Relaxed point defects in Al4CON2 (I-42m)

Each is one defect in a periodic cell, named by the atoms that it adds and removes. Nearby atoms may have rearranged, and its site needn't be the most stable one. Unless it was free, the lattice is the bulk crystal's, which may come from another functional.

One interstitial He atom (Al8C2HeN4O2), relaxed in r2SCAN with the lattice free:
17
Lattice="2.207 -2.207 -4.5004 0 0 -9.0008 4.4335 4.4335 0" pbc="T T T"
N 2.198 -0.009 -11.171
N 4.436 2.228 -11.171
Al 5.513 3.347 -10.08
Al 3.319 1.107 -10.039
O 2.218 2.208 -8.956
C 4.435 4.425 -8.942
Al 1.041 1.031 -7.771
Al 3.395 3.385 -7.771
He 2.218 2.208 -6.846
N 2.207 -0.019 -6.67
N 4.445 2.219 -6.67
Al 5.564 3.296 -5.58
Al 3.324 1.102 -5.538
C 2.218 2.208 -4.416
O 4.435 4.425 -4.428
Al 1.135 1.125 -3.269
Al 3.301 3.291 -3.269
